Relaxed structures: Si0.09375Ge0.90625/Si on Si0.75Ge0.25(001)

Each layer is strained to the substrate's lattice, and an alloy is one quasirandom cell.

A superlattice of the two layers (Ge42Si54), relaxed in r2SCAN:
96
Lattice="7.7584 0 0 0 7.7584 0 0 0 33.3641" pbc="T T T"
Si 0.02 0.005 0.719
Ge 3.858 0.005 0.718
Ge 3.884 3.875 0.692
Ge 7.754 3.875 0.694
Si 1.914 0.002 2.105
Ge 5.846 0.027 2.13
Ge 1.94 3.879 2.129
Ge 5.819 3.851 2.153
Ge 1.935 1.908 3.536
Ge 1.935 5.852 3.535
Si 5.822 1.933 3.56
Ge 5.822 5.823 3.56
Ge 3.901 1.932 4.967
Ge 7.736 1.936 4.972
Ge 0.004 5.822 4.996
Ge 3.874 5.826 4.991
Ge 3.882 0.005 6.433
Ge 7.755 0.005 6.432
Ge 0.001 3.874 6.427
Ge 3.879 3.874 6.429
Ge 1.939 0.005 7.872
Ge 5.819 0.001 7.876
Ge 1.935 3.874 7.878
Ge 5.824 3.879 7.883
Ge 1.935 1.936 9.322
Ge 5.824 1.931 9.327
Ge 1.935 5.823 9.321
Ge 5.825 5.827 9.326
Ge 0.004 1.908 10.782
Ge 3.877 1.935 10.758
Ge 3.88 5.824 10.762
Ge 0 5.851 10.787
Si 0.021 0.004 12.216
Ge 3.857 0.003 12.217
Ge 3.884 3.876 12.195
Ge 7.754 3.876 12.194
Si 1.913 0.001 13.601
Ge 5.847 0.027 13.625
Ge 1.939 3.88 13.625
Ge 5.82 3.851 13.65
Ge 1.934 1.907 15.03
Ge 1.934 5.852 15.031
Si 5.823 1.932 15.055
Ge 5.823 5.824 15.056
Ge 3.9 1.928 16.463
Ge 7.736 1.934 16.473
Ge 0.004 5.824 16.498
Ge 3.873 5.83 16.488
Si 3.882 0.006 17.879
Si 7.754 0.005 17.881
Si 0.002 3.873 17.87
Si 3.877 3.873 17.859
Si 1.94 0.006 19.214
Si 5.818 0.001 19.221
Si 1.942 3.873 19.208
Si 5.816 3.879 19.207
Si 1.94 1.941 20.566
Si 5.818 1.943 20.563
Si 1.94 5.818 20.555
Si 5.818 5.816 20.562
Si 3.879 1.941 21.912
Si 7.758 1.941 21.911
Si 0.001 5.817 21.907
Si 3.878 5.818 21.908
Si 0 -0.001 23.257
Si 3.879 -0.001 23.258
Si 0 3.88 23.259
Si 3.879 3.88 23.259
Si 1.94 0 24.607
Si 5.819 0 24.606
Si 1.939 3.879 24.606
Si 5.819 3.88 24.606
Si 1.94 1.94 25.955
Si 5.818 1.94 25.954
Si 1.94 5.818 25.955
Si 5.818 5.818 25.954
Si 0 1.941 27.302
Si 3.879 1.942 27.304
Si 0 5.818 27.301
Si 3.88 5.817 27.303
Si 0.001 -0.001 28.646
Si 3.879 -0.001 28.648
Si 3.881 3.88 28.658
Si 7.757 3.88 28.652
Si 5.82 0 29.992
Si 1.936 3.881 30.003
Si 5.823 3.88 30.01
Si 1.939 7.756 29.995
Si 1.936 1.935 31.342
Si 5.824 1.929 31.349
Si 1.936 5.823 31.353
Si 5.824 5.829 31.351
Si 0.004 1.911 32.696
Si 3.876 1.933 32.675
Si 3.882 5.826 32.684
Si 7.757 5.848 32.705
